Relaxed structures from a DFT study of interstitial C near the interface of SiO2 on the polar faces of 4H-SiC

They can include metastable forms and reference structures, such as a clean host or a free molecule. Learned potentials proposed many of the starting structures, and made any amorphous part.

A periodic cell (C183H16O126Si240, charge +2), relaxed in HSE06:
565
Lattice="10.6704 11.089 0 -11.524 11.089 0 -0.8096 0.6209 25.9901" pbc="T T T"
C 4.036 4.631 0.525
C 3.65 15.725 0.507
C -7.902 7.624 0.624
C -1.079 3.056 0.714
C -4.903 6.855 0.709
C 6.139 6.859 0.706
C 3.137 7.619 0.65
C -2.802 9.049 0.707
C 8.271 9.024 0.7
C -3.555 12.141 0.741
C 7.537 12.129 0.722
C -6.592 12.724 0.665
C 4.519 12.725 0.653
C 0.553 16.394 0.73
C 1.886 2.399 0.776
C -4.04 3.9 0.785
C -5.777 9.82 0.789
C 5.298 9.812 0.782
C -8.771 10.564 0.766
C 2.324 10.565 0.776
C -0.668 11.221 0.785
C 10.432 11.193 0.759
C 1.469 13.476 0.769
C -1.507 14.151 0.801
C -4.496 14.983 0.786
C -2.338 17.163 0.806
C -0.232 19.376 0.806
C 0.929 5.422 0.901
C -1.755 6.032 0.866
C 0.183 8.313 0.89
Si 2.772 5.865 1.238
Si 3.209 13.992 1.243
Si 2.337 16.943 1.177
Si -3.193 7.326 1.295
Si -6.197 8.086 1.338
Si 4.87 8.086 1.346
Si -4.055 10.336 1.288
Si 7.031 10.316 1.275
Si -7.891 13.98 1.266
Si -5.787 16.219 1.314
Si 5.321 16.219 1.305
Si 1.482 19.902 1.347
Si 0.589 3.55 1.419
Si -2.338 4.3 1.406
Si 1.901 8.843 1.391
Si -1.115 9.538 1.417
Si -7.054 11.039 1.377
Si 4.041 11.05 1.375
Si -10.062 11.743 1.393
Si 1.039 11.764 1.399
Si -4.923 13.267 1.366
Si 6.178 13.268 1.357
Si 0.187 14.675 1.397
Si -2.785 15.416 1.398
Si -0.647 17.673 1.445
Si -3.673 18.407 1.353
Si -1.538 20.576 1.381
Si 9.21 12.442 1.477
Si -1.89 12.471 1.515
Si -0.212 6.685 1.667
C 2.333 16.935 3.125
C 2.76 5.851 3.159
C -3.182 7.307 3.2
C -6.205 8.071 3.215
C 4.878 8.076 3.225
C -4.053 10.316 3.198
C 7.038 10.315 3.188
C -7.056 11.036 3.248
C 4.042 11.042 3.249
C -4.926 13.242 3.245
C 6.178 13.243 3.236
C -7.902 13.989 3.177
C 3.203 13.991 3.166
C -5.796 16.202 3.205
C 5.312 16.202 3.197
C -3.648 18.41 3.233
C 1.489 19.894 3.231
C 0.615 3.623 3.27
C -2.346 4.352 3.269
C 1.915 8.816 3.267
C -1.095 9.539 3.29
C -10.052 11.76 3.264
C 1.049 11.764 3.273
C -1.918 12.488 3.345
C 9.183 12.485 3.311
C 0.199 14.703 3.27
C -2.786 15.452 3.267
C -0.643 17.663 3.293
C -1.52 20.61 3.256
C -0.216 6.607 3.441
Si 2.351 4.129 3.845
Si 4.462 6.347 3.849
Si -4.49 8.568 3.824
Si 6.597 8.575 3.84
Si 4.89 14.479 3.848
Si 1.921 15.219 3.827
Si 4.029 17.431 3.826
Si 0.212 1.891 3.928
Si -0.656 4.849 3.939
Si -3.65 5.596 3.854
Si 1.525 7.094 3.921
Si -7.481 9.305 3.87
Si 3.618 9.319 3.887
Si 0.624 10.042 3.909
Si -2.369 10.768 3.92
Si 8.732 10.752 3.893
Si -5.348 11.519 3.872
Si 5.751 11.522 3.867
Si -8.334 12.265 3.869
Si 2.765 12.275 3.867
Si -0.211 12.993 3.933
Si -3.222 13.73 3.901
Si 7.876 13.719 3.897
Si -6.208 14.477 3.858
Si -1.074 15.937 3.898
Si -4.081 16.687 3.862
Si 1.077 18.161 3.854
Si -1.94 18.893 3.891
Si 0.198 21.111 3.882
Si -1.525 7.838 3.951
C 2.344 4.129 5.743
C -3.646 5.601 5.742
C 4.46 6.347 5.741
C -4.497 8.564 5.725
C 6.594 8.57 5.735
C 4.893 14.472 5.743
C 1.922 15.218 5.733
C -4.079 16.688 5.748
C 4.032 17.434 5.725
C 1.072 18.164 5.745
C 0.204 1.901 5.794
C -0.651 4.849 5.797
C 1.509 7.082 5.79
C -1.518 7.823 5.81
C -7.484 9.305 5.758
C 3.615 9.31 5.772
C 0.625 10.035 5.793
C -2.371 10.764 5.792
C 8.729 10.76 5.77
C -5.35 11.507 5.757
C 5.749 11.51 5.753
C -8.337 12.263 5.762
C 2.763 12.266 5.764
C -0.222 12.991 5.801
C -3.225 13.727 5.775
C 7.876 13.723 5.77
C -6.209 14.472 5.75
C -1.078 15.942 5.772
C -1.937 18.899 5.768
C 0.199 21.12 5.771
Si 0.645 3.628 6.398
Si -2.37 4.362 6.385
Si 2.774 5.845 6.407
Si -0.212 6.586 6.394
Si -3.234 7.331 6.38
Si -6.206 8.067 6.369
Si 4.892 8.072 6.382
Si -9.184 8.798 6.39
Si 1.917 8.81 6.415
Si -1.085 9.546 6.424
Si -4.078 10.279 6.4
Si 7.02 10.282 6.396
Si -7.056 11.026 6.395
Si 4.043 11.033 6.399
Si -10.038 11.757 6.406
Si 1.06 11.766 6.415
Si -1.942 12.493 6.395
Si 9.155 12.485 6.389
Si -4.934 13.228 6.384
Si 6.163 13.229 6.381
Si -7.907 13.981 6.396
Si 3.191 13.987 6.39
Si 0.219 14.723 6.385
Si -2.792 15.454 6.378
Si -5.788 16.202 6.371
Si 5.308 16.203 6.361
Si 2.341 16.935 6.383
Si -0.639 17.67 6.371
Si -3.656 18.42 6.365
Si -1.51 20.623 6.397
C -5.367 5.116 8.24
C -3.236 7.335 8.246
C -5.794 16.203 8.247
C -0.636 17.675 8.243
C -3.66 18.425 8.236
C 0.649 3.629 8.266
C -2.366 4.36 8.255
C 2.765 5.842 8.293
C -0.209 6.586 8.26
C -6.206 8.067 8.261
C 4.891 8.067 8.27
C -9.187 8.8 8.275
C 1.912 8.804 8.294
C -1.083 9.543 8.297
C -4.081 10.281 8.287
C 7.018 10.284 8.283
C -7.06 11.023 8.286
C 4.039 11.026 8.29
C -10.043 11.762 8.29
C 1.056 11.766 8.298
C -1.944 12.485 8.261
C 9.153 12.483 8.256
C -4.94 13.217 8.261
C 6.158 13.219 8.258
C -7.907 13.976 8.289
C 3.191 13.979 8.284
C 0.222 14.722 8.258
C -2.79 15.45 8.251
C 2.336 16.935 8.276
C -1.51 20.628 8.277
Si -1.934 6.118 8.833
Si -4.528 14.949 8.839
Si 6.565 14.949 8.838
Si -2.358 17.208 8.825
Si -1.055 3.107 8.853
Si 1.056 5.348 8.922
Si -4.933 6.833 8.893
Si -7.905 7.569 8.914
Si 3.194 7.569 8.926
Si 0.201 8.307 8.914
Si -2.799 9.049 8.911
Si -5.786 9.786 8.922
Si 5.313 9.788 8.924
Si -8.763 10.525 8.915
Si 2.336 10.53 8.924
Si -11.759 11.268 8.908
Si -0.661 11.274 8.917
Si -3.647 12.01 8.919
Si 7.45 12.01 8.916
Si -6.638 12.742 8.943
Si 4.459 12.746 8.942
Si -9.61 13.491 8.93
Si 1.487 13.496 8.928
Si -1.48 14.2 8.852
Si -7.484 15.697 8.927
Si 3.61 15.701 8.916
Si 0.629 16.44 8.91
Si -5.356 17.923 8.893
Si -0.226 19.393 8.899
Si -3.224 20.138 8.902
C -1.044 3.094 10.709
C -1.935 6.122 10.676
C -1.469 14.185 10.708
C -4.54 14.938 10.686
C 6.556 14.938 10.685
C -2.36 17.212 10.669
C 1.053 5.343 10.825
C -4.931 6.831 10.785
C -7.903 7.57 10.816
C 3.195 7.569 10.826
C 0.195 8.297 10.797
C -2.801 9.047 10.799
C -5.787 9.785 10.823
C 5.311 9.786 10.824
C -8.769 10.526 10.8
C 2.328 10.527 10.805
C -11.765 11.276 10.796
C -0.667 11.278 10.803
C -3.645 12.013 10.825
C 7.452 12.013 10.823
C -9.615 13.499 10.831
C 1.483 13.502 10.828
C -7.483 15.698 10.828
C 3.613 15.701 10.819
C 0.626 16.434 10.815
C -5.356 17.92 10.785
C -0.232 19.386 10.786
C -3.227 20.136 10.793
C -6.643 12.74 10.868
C 4.454 12.742 10.866
Si -2.365 4.355 11.092
Si -2.79 15.446 11.091
Si -5.326 5.094 11.388
Si -0.258 6.563 11.401
Si -3.216 7.301 11.389
Si -9.2 8.8 11.414
Si 1.898 8.802 11.421
Si -1.084 9.546 11.398
Si -4.077 10.282 11.438
Si 7.021 10.281 11.437
Si -10.052 11.765 11.407
Si 1.046 11.769 11.409
Si 6.179 13.254 11.45
Si -5.75 16.183 11.391
Si 2.338 16.935 11.448
Si -0.684 17.652 11.394
Si -3.64 18.39 11.386
Si -1.51 20.633 11.392
Si -1.51 1.426 11.452
Si 0.603 3.621 11.458
Si 2.766 5.844 11.456
Si -6.197 8.062 11.461
Si 4.903 8.062 11.465
Si -7.076 10.999 11.478
Si 4.022 11 11.476
Si -1.937 12.519 11.454
Si -4.917 13.255 11.451
Si -7.922 13.99 11.501
Si 3.175 13.994 11.497
Si 0.178 14.714 11.455
C -2.36 4.337 12.814
C -2.786 15.428 12.813
C -5.281 5.081 13.266
C -0.288 6.531 13.299
C -3.198 7.269 13.283
C -9.22 8.796 13.286
C 1.877 8.797 13.293
C -1.083 9.559 13.265
C -4.078 10.28 13.323
C 7.019 10.279 13.323
C -10.05 11.766 13.263
C 1.047 11.769 13.263
C -5.707 16.171 13.271
C -0.713 17.621 13.292
C -3.623 18.358 13.279
C -1.509 20.647 13.26
C -1.517 1.451 13.426
C 0.561 3.625 13.408
C 2.782 5.858 13.359
C -6.18 8.055 13.4
C 4.918 8.055 13.405
C -7.08 10.98 13.399
C 4.015 10.979 13.392
C -1.943 12.544 13.426
C -4.904 13.267 13.381
C 6.192 13.264 13.382
C 0.135 14.717 13.404
C 2.356 16.948 13.351
C -7.944 14.01 13.461
C 3.154 14.013 13.456
Si -0.906 4.792 13.841
Si -3.461 5.436 13.788
Si -1.504 7.815 13.845
Si -1.331 15.883 13.84
Si -3.885 16.526 13.79
Si -1.928 18.903 13.841
Si -2.744 2.879 13.87
Si -6.547 6.298 13.913
Si 4.552 6.298 13.919
Si 1.418 7.073 13.892
Si -10.481 10.043 13.876
Si 0.616 10.048 13.881
Si -2.37 10.779 13.924
Si 8.727 10.774 13.924
Si -3.169 13.972 13.871
Si 0.993 18.16 13.888
Si 0.22 1.871 13.987
Si 2.243 4.194 14.034
Si -4.436 8.527 13.954
Si 6.664 8.525 13.955
Si -7.544 9.214 14.027
Si 3.554 9.216 14.027
Si -5.356 11.517 13.957
Si 5.736 11.512 13.953
Si -8.365 12.235 13.958
Si 2.733 12.239 13.952
Si -0.205 12.966 13.988
Si -6.177 14.503 13.958
Si 4.919 14.503 13.954
Si 1.816 15.287 14.034
C -2.38 4.405 15.128
C -2.804 15.497 15.129
H 1.259 7.145 15.339
H 0.836 18.232 15.336
O -6.321 6.16 15.544
O -1.563 7.947 15.477
O -10.43 10.209 15.522
O 0.671 10.217 15.525
O -1.984 19.034 15.471
O 4.775 6.157 15.552
O -4.111 8.565 15.586
O 6.99 8.56 15.586
O -7.775 8.932 15.644
O 3.326 8.939 15.648
O -2.367 10.519 15.555
O 8.732 10.513 15.557
O -5.464 11.52 15.574
O 5.598 11.498 15.569
O -8.579 12.118 15.589
O 2.527 12.123 15.583
O -0.005 12.75 15.65
O -6.021 14.715 15.591
O 5.078 14.715 15.587
O 0.414 1.652 15.651
O 1.979 4.481 15.656
O 1.558 15.574 15.651
Si -2.616 9.009 16.113
Si -3.038 20.09 16.117
H -2.397 4.447 16.212
Si -10.003 11.628 16.205
Si 1.102 11.64 16.203
H -2.819 15.538 16.214
Si -6.349 15.999 16.513
Si 4.735 15.999 16.504
H -0.713 1.752 17.064
Si 2.397 5.145 17.073
O 2.423 6.753 17.092
Si -8.03 8.238 17.099
Si 3.064 8.248 17.101
Si -5.308 11.835 17.13
Si 5.755 11.81 17.125
H -1.131 12.824 17.104
Si 1.954 16.219 17.088
O 2.002 17.834 17.092
O 6.998 12.832 17.271
O -4.076 12.856 17.313
O -7.659 15.659 17.406
O 3.436 15.653 17.401
O -4.865 5.278 17.658
O -2.363 8.958 17.686
O 4.44 12.537 17.741
O -6.637 12.567 17.722
O -5.269 16.361 17.653
O -2.785 20.032 17.688
O -6.575 8.179 17.79
O 4.511 8.175 17.803
O -9.893 11.496 17.81
O 1.228 11.505 17.805
O -1.09 1.594 17.941
O -5.058 10.413 17.872
O 6.041 10.394 17.865
O -1.517 12.613 17.964
O -9.02 9.098 18.051
O 2.062 9.095 18.051
O 1.504 4.604 18.332
Si 8.131 13.221 18.334
O 1.065 15.669 18.323
Si -2.927 13.238 18.379
O -2.467 3.759 18.488
O -2.816 14.857 18.502
Si -5.55 9.074 18.638
Si 5.561 9.055 18.64
O -2.205 6.48 18.682
O -2.595 17.547 18.674
Si -2.736 8.003 18.92
Si -9.635 10.314 18.916
Si 1.468 10.328 18.911
Si -3.146 19.052 18.914
O -4.755 19.151 19.041
O -4.338 8.092 19.061
Si -6.96 13.299 19.124
Si 4.092 13.286 19.136
Si -5.321 5.035 19.232
Si -5.653 16.13 19.245
O -8.536 13.674 19.264
O 2.533 13.67 19.268
Si -2.539 5.078 19.406
O -6.074 14.585 19.43
O 5.011 14.562 19.417
Si -2.836 16.152 19.471
Si 1.893 3.682 19.597
O 0.048 10.041 19.621
Si 1.437 14.785 19.642
O -0.375 21.097 19.632
O 7.709 12.513 19.731
H -6.7 17.03 19.726
H 4.298 17.017 19.704
O -3.386 12.562 19.779
O -6.272 9.546 19.99
O 4.853 9.541 19.996
O -3.97 5.248 20.117
O -8.615 10.675 20.146
O -4.31 16.311 20.126
O 0.53 2.988 20.161
O -2.033 8.572 20.248
O 2.49 10.639 20.151
O 0.083 14.088 20.187
O -6.57 12.243 20.265
O 4.511 12.236 20.283
O -2.465 19.622 20.251
O -1.442 4.81 20.598
O -1.749 15.94 20.639
Si 4.035 10.748 20.661
Si -7.068 10.766 20.655
Si -1.031 9.722 20.766
Si -1.433 20.728 20.79
O 2.368 4.563 20.916
O 2.004 15.721 20.869
Si -0.639 3.513 21.091
Si 8.191 12.162 21.22
O 9.209 10.916 21.272
O -1.891 10.978 21.287
Si -2.882 12.268 21.274
Si -0.954 14.687 21.288
O -1.577 2.382 21.664
O 1.146 6.755 21.715
O -2.001 13.55 21.736
O 0.644 17.774 21.755
O -0.229 9.068 22.037
Si 1.698 5.312 22.141
O -0.647 20.095 22.054
O -6.621 10.699 22.21
O 4.479 10.661 22.222
O -4.197 12.027 22.213
O 6.892 11.985 22.171
Si 1.232 16.318 22.168
O 0.128 4.381 22.423
O -0.019 15.303 22.483
Si 0.205 7.688 22.674
Si -0.199 18.721 22.755
O -1.135 6.716 22.887
Si -5.49 11.502 23.058
Si 5.597 11.501 23.052
O -1.523 17.894 23.228
Si -1.09 5.189 23.359
O 2.462 5.413 23.532
O 2.121 16.572 23.501
O -2.318 4.254 23.794
O 4.805 12.65 23.831
O -6.291 12.611 23.899
O 0.776 19.019 24.021
O 1.05 7.854 24.057
O -2.69 15.567 24.131
O -4.946 10.542 24.231
O -7.418 14.77 24.236
O 3.705 14.781 24.239
O -1.316 1.98 24.303
O -6.003 5.986 24.318
O 3.857 8.128 24.285
O -7.094 8.209 24.286
O 2.301 10.064 24.332
O 6.165 10.64 24.281
O -11.08 11.205 24.341
O -1.76 13.139 24.339
O -6.494 17.072 24.309
O -4.896 19.325 24.293
O -2.815 21.434 24.344
O -4.285 8.152 24.385
O -8.669 10.125 24.355
O -2.376 10.393 24.354
O -0.006 11.265 24.359
O 2.225 12.638 24.378
O -8.909 12.677 24.384
Si -1.921 16.98 24.489
Si -7.857 16.234 24.641
Si 3.263 16.257 24.608
O -0.109 5.293 24.698
Si -5.735 7.497 24.84
Si 5.274 7.505 24.833
Si 2.373 8.528 24.789
Si -8.607 8.565 24.765
Si -3.756 9.669 24.845
Si 7.302 9.653 24.837
Si -7.446 13.275 24.778
Si 3.665 13.285 24.759
Si -9.582 11.308 24.918
Si 1.492 11.315 24.924
Si 9.65 11.575 24.894
Si -1.466 11.652 24.914
Si -2.324 3.05 24.988
Si -2.722 14.226 25.069
O 7.007 13.206 25.319
O -0.517 16.766 25.311
O -4.064 13.229 25.356
O -2.961 17.874 25.365
O -1.828 6.392 25.53
H 1.008 3.005 25.673
H -4.827 4.51 25.681
C -0.588 5.955 25.69
H 4.455 10.443 25.68
H -6.614 10.455 25.687
H 0.574 14.103 25.665
H -5.272 15.59 25.682
H -1.062 19.942 25.702
H -0.665 8.814 25.793
